Relaxed surfaces of PdCa24Sn3O32 (Amm2)

Miller indices refer to the conventional cell with roughly a = 9.5 Å, b = 13.4 Å, c = 13.5 Å. A slab's termination, or an adsorbate's site, needn't be the most stable one. Unless it was free, the lattice is the bulk crystal's, which may come from another functional.

A (100) slab (48 Ca, 64 O, 2 Pd and 6 Sn atoms), relaxed in r2SCAN with the first 60 atoms held:
120
Lattice="9.493 0 0 0.0939 9.4925 0 0 0 31.9255" pbc="T T F"
O 7.476 0.01 12.257
Ca 4.681 0.062 12.257
O 9.503 2.017 12.257
O 4.888 2.328 12.257
Ca 7.172 2.344 12.257
O 7.21 4.627 12.257
Ca 4.831 4.708 12.257
Ca 9.478 4.812 12.257
O 2.351 5.071 12.257
Sn 2.432 7.131 12.257
O 4.493 7.191 12.257
O 0.299 7.321 12.257
O 2.264 9.266 12.257
Pd 0.123 9.463 12.257
O 2.418 7.146 14.338
O 0.115 9.471 14.394
O 7.174 2.342 14.54
Ca 2.381 0.031 14.618
Ca 7.131 0.014 14.596
Ca 4.817 2.378 14.621
Ca 9.503 2.362 14.596
O 0.055 4.746 14.595
Ca 2.422 4.732 14.626
Ca 7.161 4.699 14.621
O 4.782 4.758 14.627
Ca 4.831 7.117 14.626
Ca 9.532 7.112 14.618
O 4.841 9.484 14.595
O 2.391 2.366 14.921
O 7.198 7.125 14.921
Ca 4.774 0.017 17.004
Ca 9.481 0.012 17.004
O 2.341 0.245 17.004
O 0.302 2.327 17.004
Sn 2.398 2.372 17.004
O 4.477 2.359 17.004
O 2.398 4.478 17.004
Ca 4.803 4.736 17.004
Ca 9.523 4.719 17.004
O 7.184 5.039 17.004
O 5.086 7.139 17.004
Sn 7.191 7.118 17.004
O 9.319 7.154 17.004
O 7.257 9.213 17.004
O 2.391 2.366 19.087
O 7.198 7.125 19.087
Ca 2.381 0.031 19.39
Ca 7.131 0.014 19.412
Ca 4.817 2.378 19.388
Ca 9.503 2.362 19.412
O 0.055 4.746 19.413
Ca 2.422 4.732 19.382
Ca 7.161 4.699 19.388
O 4.782 4.758 19.381
Ca 4.831 7.117 19.382
Ca 9.532 7.112 19.39
O 4.841 9.484 19.413
O 7.174 2.342 19.468
O 0.115 9.471 19.614
O 2.418 7.146 19.67
Ca -0.001 0.001 7.278
Ca 4.756 0.006 7.442
Ca 4.793 4.747 7.427
Ca 9.534 4.737 7.442
O 0.352 2.335 7.526
O 4.414 2.355 7.493
O 2.394 4.41 7.53
O 7.188 5.102 7.493
O 5.153 7.142 7.53
O 7.249 9.164 7.526
O 2.343 0.308 7.558
O 9.256 7.152 7.558
Sn 2.391 2.367 7.692
Sn 7.196 7.125 7.692
O 2.396 2.372 9.728
O 7.191 7.12 9.728
O 4.783 4.757 9.822
Ca 2.366 0.019 9.905
Ca 7.143 0.024 9.916
Ca 4.824 2.376 9.89
Ca 9.492 2.35 9.916
O 0.053 4.746 9.874
Ca 2.419 4.744 9.892
Ca 7.164 4.692 9.89
Ca 4.819 7.121 9.892
Ca 9.544 7.127 9.905
O 4.84 9.487 9.874
O 7.168 2.348 9.967
O 2.421 7.142 10.175
O 0.114 9.473 10.151
Ca 4.713 0.057 21.734
Ca 4.832 4.707 21.748
Ca 9.483 4.781 21.734
Pd 0.118 9.468 21.742
O 7.462 0.02 21.764
O 9.494 2.031 21.764
O 4.896 2.332 21.772
Ca 7.17 2.346 21.796
O 7.206 4.62 21.772
O 2.355 5.076 21.761
Sn 2.43 7.134 21.778
O 4.488 7.188 21.761
O 0.299 7.328 21.753
O 2.257 9.266 21.753
O 0.116 9.47 23.794
O 2.407 7.156 23.899
Ca 2.394 0.119 24.039
O 0.059 4.747 23.991
O 4.778 4.762 24.041
Ca 9.444 7.1 24.039
O 4.84 9.48 23.991
Ca 0.08 2.371 24.067
Ca 4.748 2.378 24.098
Ca 2.422 4.651 24.068
Ca 7.162 4.768 24.098
Ca 4.912 7.116 24.068
Ca 7.216 9.436 24.067
O 7.183 2.333 24.172
O 2.381 2.36 24.437
O 7.204 7.135 24.437

A (010) slab (48 Ca, 64 O, 2 Pd and 6 Sn atoms), relaxed in r2SCAN:
120
Lattice="9.4941 0 0 0 13.3585 0 0 0 28.5221" pbc="T T F"
O 2.846 0.224 7.497
O 6.648 0.224 7.497
Ca 0 9.746 7.468
Ca 4.747 9.926 7.63
O 2.293 9.987 7.648
O 7.201 9.987 7.648
Sn 4.747 0.169 7.842
O 4.747 11.852 8.972
O 4.747 8.336 9.055
Ca 2.286 11.701 9.061
Ca 7.208 11.701 9.061
Ca 2.292 1.61 9.233
Ca 7.202 1.61 9.233
O 0 8.396 9.174
Ca 2.603 4.943 9.349
Ca 6.891 4.943 9.349
O 4.747 5.126 9.255
Ca 2.473 8.508 9.31
Ca 7.021 8.508 9.31
O 4.747 1.463 9.36
O 0 4.75 9.373
O 0 11.966 9.443
O 0 1.59 9.583
Sn 0 3.338 10.83
O 2.098 3.283 10.835
O 7.397 3.283 10.835
O 2.368 6.641 10.834
O 7.126 6.641 10.834
Ca 0 6.698 10.78
Ca 4.747 6.777 10.788
Ca 0 10.062 10.844
Pd 0 0.025 10.925
O 2.132 0.028 10.877
O 7.362 0.028 10.877
O 2.272 10.098 10.894
O 7.222 10.098 10.894
Ca 4.747 13.246 10.992
O 0 1.7 12.267
O 0 4.7 12.376
O 0 11.864 12.352
Ca 2.344 8.371 12.54
Ca 7.15 8.371 12.54
O 0 8.466 12.483
Ca 2.324 11.676 12.548
Ca 7.17 11.676 12.548
Ca 2.358 1.649 12.612
Ca 7.136 1.649 12.612
Ca 2.372 5.032 12.598
Ca 7.122 5.032 12.598
O 4.747 1.433 12.746
O 4.747 5.182 12.777
O 4.747 8.164 12.791
O 4.747 11.882 12.791
O 2.336 3.338 14.247
O 7.158 3.338 14.247
Sn 4.747 6.672 14.225
Ca 0 9.969 14.231
Ca 4.747 10.015 14.238
O 2.651 0.001 14.263
O 6.843 0.001 14.263
Ca 0 3.29 14.291
Ca 4.747 3.336 14.284
O 2.651 6.68 14.259
O 6.843 6.68 14.259
O 2.336 10.017 14.276
O 7.158 10.017 14.276
Sn 4.747 13.352 14.297
O 4.747 1.485 15.732
O 4.747 5.202 15.731
O 4.747 11.861 15.745
O 4.747 8.112 15.776
Ca 2.358 8.329 15.91
Ca 7.136 8.329 15.91
Ca 2.372 11.711 15.924
Ca 7.122 11.711 15.924
Ca 2.344 1.691 15.982
Ca 7.15 1.691 15.982
O 0 1.786 16.039
Ca 2.324 4.997 15.974
Ca 7.17 4.997 15.974
O 0 11.38 16.146
O 0 5.185 16.17
O 0 8.38 16.255
Ca 4.747 6.567 17.53
O 2.272 3.419 17.628
O 7.222 3.419 17.628
Pd 0 6.705 17.597
O 2.132 6.707 17.645
O 7.362 6.707 17.645
Ca 0 0.019 17.742
Ca 4.747 0.098 17.734
Ca 0 3.383 17.678
Sn 0 10.017 17.693
O 2.098 9.962 17.687
O 7.397 9.962 17.687
O 2.368 13.32 17.688
O 7.126 13.32 17.688
O 0 8.27 18.939
O 0 5.287 19.079
O 0 11.429 19.149
Ca 2.473 1.829 19.212
Ca 7.021 1.829 19.212
O 4.747 8.143 19.162
Ca 2.603 11.622 19.173
Ca 6.891 11.622 19.173
O 0 1.717 19.348
Ca 2.292 8.289 19.289
Ca 7.202 8.289 19.289
O 4.747 11.806 19.268
O 4.747 1.657 19.467
Ca 2.286 5.022 19.461
Ca 7.208 5.022 19.461
O 4.747 5.173 19.55
Sn 4.747 6.848 20.68
Ca 4.747 3.247 20.892
O 2.293 3.308 20.874
O 7.201 3.308 20.874
O 2.846 6.903 21.025
O 6.648 6.903 21.025
Ca 0 3.067 21.054

A (100) slab (48 Ca, 64 O, 2 Pd and 6 Sn atoms), relaxed in r2SCAN with the first 60 atoms held:
120
Lattice="9.493 0 0 0.0939 9.4925 0 0 0 31.9273" pbc="T T F"
O 2.391 2.366 12.259
O 7.198 7.125 12.259
Ca 2.381 0.031 12.562
Ca 7.131 0.014 12.584
O 7.174 2.342 12.64
Ca 4.817 2.378 12.56
Ca 9.503 2.362 12.584
O 0.055 4.746 12.585
Ca 2.422 4.732 12.554
Ca 7.161 4.699 12.56
O 4.782 4.758 12.553
Ca 4.831 7.117 12.554
Ca 9.532 7.112 12.562
O 4.841 9.484 12.585
O 2.418 7.146 12.842
O 0.115 9.471 12.786
O 7.476 0.01 14.923
Ca 4.681 0.062 14.923
O 9.503 2.017 14.923
O 4.888 2.328 14.923
Ca 7.172 2.344 14.923
O 7.21 4.627 14.923
Ca 4.831 4.708 14.923
Ca 9.478 4.812 14.923
O 2.351 5.071 14.923
Sn 2.432 7.131 14.923
O 4.493 7.191 14.923
O 0.299 7.321 14.923
O 2.264 9.266 14.923
Pd 0.123 9.463 14.923
O 2.418 7.146 17.004
O 0.115 9.471 17.061
O 7.174 2.342 17.206
Ca 2.381 0.031 17.284
Ca 7.131 0.014 17.262
Ca 4.817 2.378 17.287
Ca 9.503 2.362 17.262
O 0.055 4.746 17.261
Ca 2.422 4.732 17.292
Ca 7.161 4.699 17.287
O 4.782 4.758 17.294
Ca 4.831 7.117 17.292
Ca 9.532 7.112 17.284
O 4.841 9.484 17.261
O 2.391 2.366 17.587
O 7.198 7.125 17.587
Ca 4.774 0.017 19.67
Ca 9.481 0.012 19.67
O 2.341 0.245 19.67
O 0.302 2.327 19.67
Sn 2.398 2.372 19.67
O 4.477 2.359 19.67
O 2.398 4.478 19.67
Ca 4.803 4.736 19.67
Ca 9.523 4.719 19.67
O 7.184 5.039 19.67
O 5.086 7.139 19.67
Sn 7.191 7.118 19.67
O 9.319 7.154 19.67
O 7.257 9.213 19.67
O 7.147 2.37 7.57
O 2.444 7.119 7.581
Ca 4.841 2.373 7.846
Ca 7.166 4.675 7.846
Ca 7.119 0.071 7.854
Ca 9.445 2.375 7.854
O 0.048 4.743 7.883
O 4.794 4.746 7.875
Ca 2.423 4.817 7.858
Ca 0.148 7.112 7.867
Ca 4.746 7.118 7.858
Ca 2.474 9.415 7.867
O 0.096 9.49 7.911
O 4.843 9.491 7.883
O 2.392 2.365 8.01
O 7.198 7.124 8.01
Ca 4.763 0.01 10.194
Ca 9.486 0.007 10.169
O 2.365 0.264 10.19
O 0.306 2.354 10.175
Sn 2.398 2.371 10.152
O 4.482 2.366 10.152
O 2.409 4.469 10.169
Ca 4.8 4.739 10.185
Ca 9.53 4.73 10.194
O 7.176 5.035 10.152
O 5.094 7.128 10.169
Sn 7.192 7.118 10.152
O 9.3 7.13 10.19
O 7.23 9.21 10.175
O 2.398 2.361 21.749
O 7.202 7.118 21.749
Ca 2.418 0.031 21.986
Ca 9.532 7.075 21.986
Ca 7.09 0.018 22.084
Ca 4.842 2.38 22.11
Ca 9.498 2.404 22.084
Ca 2.43 4.698 22.086
Ca 7.159 4.675 22.11
O 0.053 4.758 22.136
O 4.787 4.753 22.137
Ca 4.865 7.11 22.086
O 4.829 9.487 22.136
O 7.185 2.331 22.204
O 2.441 7.122 22.165
O 0.134 9.452 22.16
Sn 2.422 7.142 24.202
Pd 0.152 9.433 24.168
O 0.023 1.898 24.311
O 0.353 7.314 24.309
O 2.27 9.212 24.309
O 7.688 9.488 24.311
O 4.966 2.306 24.417
O 7.232 4.549 24.417
O 2.316 5.155 24.444
O 4.41 7.227 24.444
Ca 4.49 0.128 24.519
Ca 7.226 2.29 24.513
Ca 4.871 4.668 24.54
Ca 9.414 5.004 24.519

A (011) slab (48 Ca, 64 O, 2 Pd and 6 Sn atoms), relaxed in r2SCAN with the first 60 atoms held:
120
Lattice="9.493 0 0 0 9.4941 0 0 0 31.9053" pbc="T T F"
O 9.288 0 12.06
O 5.094 0 12.189
Sn 7.155 0 12.249
O 7.169 2.081 12.235
O 0.268 4.747 12.227
O 4.501 4.747 12.242
O 7.169 7.413 12.235
Ca 0.055 2.361 12.268
Ca 4.756 2.369 12.263
O 2.389 2.664 12.255
Sn 2.396 4.747 12.263
O 2.389 6.83 12.255
Ca 0.055 7.133 12.268
Ca 4.756 7.125 12.263
O 7.235 0 14.31
O 2.403 4.747 14.341
Ca 0.109 0 14.569
O 0.039 2.338 14.635
O 4.805 2.37 14.622
Ca 7.165 2.369 14.649
Ca 4.784 4.747 14.644
O 4.805 7.124 14.622
Ca 7.165 7.125 14.649
O 0.039 7.156 14.635
Ca 4.756 0 14.673
Ca 2.426 2.364 14.682
Ca 0.064 4.747 14.661
Ca 2.426 7.131 14.682
O 2.376 0 14.753
O 7.189 4.747 14.903
Ca 2.415 0 17.036
Ca 0.084 2.339 17.019
O 2.413 2.283 17.038
Ca 4.769 2.364 17.003
O 7.196 2.664 17.015
O 5.11 4.747 17.022
Sn 7.189 4.747 17.008
O 7.196 6.83 17.015
Ca 4.769 7.131 17.003
Ca 0.084 7.155 17.019
O 2.413 7.211 17.038
O 4.698 0 17.052
O 9.285 4.747 17.054
O 0.084 0 17.364
O 7.245 4.747 19.135
Ca 4.906 0 19.318
Ca 7.206 2.361 19.35
Ca 7.206 7.133 19.35
Pd 0.064 0 19.41
O 2.11 0 19.371
O 0.073 2.137 19.402
Ca 2.456 2.339 19.367
O 4.84 2.338 19.389
Ca 0.106 4.747 19.369
Ca 4.813 4.747 19.364
Ca 2.456 7.155 19.367
O 4.84 7.156 19.389
O 0.073 7.357 19.402
O 7.417 0 19.607
O 2.424 4.747 19.66
Ca 4.667 2.347 7.422
Ca 4.667 7.148 7.422
Ca 2.297 0 7.469
Ca 9.484 2.375 7.47
O 7.113 2.726 7.537
O 7.113 6.768 7.537
Ca 9.484 7.119 7.47
O 4.519 0 7.634
O 2.297 2.229 7.565
O 5.065 4.747 7.57
O 2.297 7.265 7.565
Sn 7.091 4.747 7.718
O 9.148 4.747 7.652
O 9.478 0 7.91
O 2.029 0 9.815
Ca 4.723 0 9.822
Ca 2.357 2.337 9.837
Ca 7.101 2.325 9.843
O 7.136 4.747 9.787
Ca 2.357 7.157 9.837
Ca 7.101 7.169 9.843
Pd 9.474 0 9.906
O 9.47 2.141 9.88
O 4.737 2.344 9.868
Ca 0.005 4.747 9.906
Ca 4.699 4.747 9.866
O 4.737 7.15 9.868
O 9.47 7.353 9.88
O 7.33 0 10.127
O 2.324 4.747 10.177
O 9.369 0 21.629
O 5.186 0 21.712
Ca 0.145 2.336 21.727
Ca 4.857 2.375 21.727
O 0.376 4.747 21.736
Ca 4.857 7.119 21.727
Ca 0.145 7.158 21.727
Sn 7.259 0 21.766
O 7.253 2.078 21.75
O 2.489 2.664 21.785
Sn 2.481 4.747 21.774
O 4.578 4.747 21.757
O 2.489 6.83 21.785
O 7.253 7.416 21.75
O 7.293 0 23.884
O 2.487 4.747 23.927
Ca 4.802 0 24.049
O 0.129 2.355 24.038
O 4.881 2.365 24.048
Ca 0.048 4.747 24.047
O 0.129 7.139 24.038
O 4.881 7.129 24.048
Ca 0.231 0 24.068
Ca 2.506 2.316 24.085
Ca 7.251 2.448 24.058
Ca 4.946 4.747 24.061
Ca 7.251 7.046 24.058
Ca 2.506 7.178 24.085
O 2.508 0 24.338
O 7.247 4.747 24.333

A (122) slab (72 Ca, 96 O, 3 Pd and 9 Sn atoms), relaxed in r2SCAN with the first 60 atoms held:
180
Lattice="9.493 0 0 -0.0939 21.2288 0 0 0 27.0639" pbc="T T F"
O 7.058 0.108 11.798
O 2.215 10.744 11.755
O 9.1 16.01 11.837
Ca 4.625 0.006 12.002
Ca 9.411 0.004 12.007
Ca 2.227 5.293 12.043
Ca 4.596 10.609 12.026
Ca 9.369 10.601 12.042
Sn 6.967 15.925 12.007
O 4.906 15.952 11.953
O 4.511 5.286 12.057
O 9.389 5.146 12.336
O 7.001 10.493 12.257
O 2.142 21.103 12.267
O 6.982 17.793 12.924
O 4.652 2.15 13.102
Ca 7.018 2.147 13.056
Ca 2.268 2.159 13.082
O 2.225 7.334 13.066
Ca 4.582 7.422 13.07
Ca 9.389 7.393 13.073
Ca 2.238 12.724 13.126
O 4.617 12.744 13.069
Ca 6.977 12.734 13.093
O 9.344 12.767 13.095
Ca 4.568 18.038 13.078
Ca 9.36 18.029 13.08
O 9.378 2.323 13.204
O 7.008 7.686 13.215
O 2.202 18.306 13.203
O 7.048 15.004 13.85
O 1.923 4.249 14.131
Ca 4.718 4.273 14.084
Sn 7.001 9.551 14.141
Ca 9.414 14.888 14.081
O 0.08 20.182 14.109
Sn 2.208 20.166 14.141
O 4.314 20.175 14.122
Pd 9.369 4.231 14.167
O 4.922 9.545 14.153
O 9.097 9.531 14.181
O 2.189 14.806 14.246
Ca 4.568 14.842 14.174
O 7.229 4.143 14.343
O 2.295 0.803 15.066
O 9.378 6.147 15.115
O 7.008 11.411 15.078
Ca 4.662 1.063 15.205
Ca 9.454 1.068 15.213
Ca 2.268 6.343 15.174
O 4.652 6.332 15.193
Ca 7.018 6.37 15.168
Ca 4.582 11.686 15.201
Ca 9.389 11.701 15.227
Ca 2.238 16.952 15.239
O 4.617 16.985 15.189
Ca 6.977 16.972 15.212
O 9.344 16.95 15.186
O 7.075 1.334 15.309
O 2.225 11.742 15.269
O 2.269 2.48 7.574
O 8.848 7.672 7.615
O 7.039 13.283 7.589
O 5.036 7.588 7.696
Ca 2.021 18.086 7.73
Ca 0.077 2.203 7.934
Ca 4.479 2.237 7.878
Ca 4.86 12.924 7.892
Ca 9.192 12.992 7.907
O 7.038 2.116 8.023
Sn 6.941 7.723 7.988
O 2.13 12.831 8.046
O 4.161 18.072 7.975
O 9.276 17.835 8.179
Ca 6.993 15.135 8.722
Ca 4.489 9.532 8.848
Ca 9.371 9.615 8.842
O 2.017 19.96 8.784
Ca 9.182 20.017 8.828
Ca 4.472 20.087 8.792
Ca 2.269 4.234 8.919
O 4.647 4.174 8.946
O 6.94 9.489 8.903
Ca 7 4.183 8.98
O 9.369 4.197 8.97
O 2.186 9.811 9.023
O 4.604 14.849 8.958
Ca 2.243 14.857 9.048
O 9.347 15.078 9.041
O 6.874 20.366 9.038
Ca 9.458 6.42 9.505
O 7.017 6.467 9.578
O 4.893 1.038 9.828
Sn 6.998 1.033 9.8
Ca 4.557 6.316 9.804
O 0.078 11.742 9.817
Sn 2.215 11.703 9.815
O 4.335 11.696 9.783
O 1.85 17.01 9.779
Ca 4.565 16.988 9.804
O 9.112 0.996 9.872
Pd 9.298 16.963 9.935
O 2.204 6.335 9.951
O 7.16 16.934 10.135
O 7.01 2.868 10.862
O 4.607 8.498 10.922
O 9.338 8.473 10.897
O 2.229 13.53 10.875
O 9.284 18.921 10.892
Ca 2.162 19.082 10.885
Ca 4.591 3.185 10.987
Ca 9.387 3.217 11.013
Ca 2.219 8.463 10.988
Ca 6.982 8.472 11.015
Ca 4.641 13.797 10.983
Ca 9.336 13.814 11.002
O 4.533 19.095 10.961
Ca 6.9 19.125 10.961
O 2.231 3.247 11.06
O 6.998 14.089 11.06
O 7.043 8.577 16.023
O 2.215 19.24 16.008
O 9.187 3.275 16.113
O 5.012 3.216 16.197
Sn 7.075 3.192 16.241
Ca 4.644 8.526 16.187
Ca 9.396 8.561 16.194
Ca 4.574 19.121 16.198
Ca 9.375 19.122 16.2
Ca 2.254 13.788 16.267
O 4.536 13.792 16.251
O 2.248 8.41 16.4
O 9.412 13.766 16.375
O 6.987 19.05 16.393
O 7.065 5.046 17.228
Ca 2.329 0.028 17.443
Ca 7.073 0.025 17.397
Ca 4.696 5.382 17.444
Ca 9.41 5.373 17.444
Ca 7.058 10.609 17.39
Ca 2.26 10.682 17.386
O 9.385 10.705 17.442
O 2.242 15.803 17.423
Ca -0.063 15.951 17.414
O 4.615 21.209 17.429
O 9.345 21.218 17.419
O 4.649 10.597 17.454
Ca 4.564 15.947 17.452
O 2.283 5.618 17.681
O 7.003 16.223 17.669
O 7.122 2.251 18.129
Ca 4.977 12.787 18.14
Ca 0.097 2.212 18.222
Ca 4.587 2.201 18.245
Sn 2.272 7.588 18.243
Pd 9.338 12.776 18.209
Sn 6.985 18.193 18.235
O 0.209 7.522 18.252
O 4.321 7.483 18.278
O 4.954 18.082 18.294
O 9.022 18.065 18.311
O 2.334 2.17 18.431
O 1.915 12.727 18.364
O 7.292 12.739 18.368
O 9.373 14.503 19.242
O 4.739 4.112 19.34
O 9.409 4.111 19.326
O 4.671 14.59 19.336
Ca 7.053 14.694 19.336
Ca 2.33 4.113 19.412
Ca 7.072 4.16 19.358
O 2.262 9.233 19.39
Ca 4.874 9.28 19.401
Ca 9.193 9.348 19.435
O 7.031 9.58 19.406
Ca 2.298 14.668 19.354
Ca 0.082 19.882 19.404
Ca 4.382 19.873 19.407
O 6.991 19.875 19.365
O 2.232 20.174 19.421
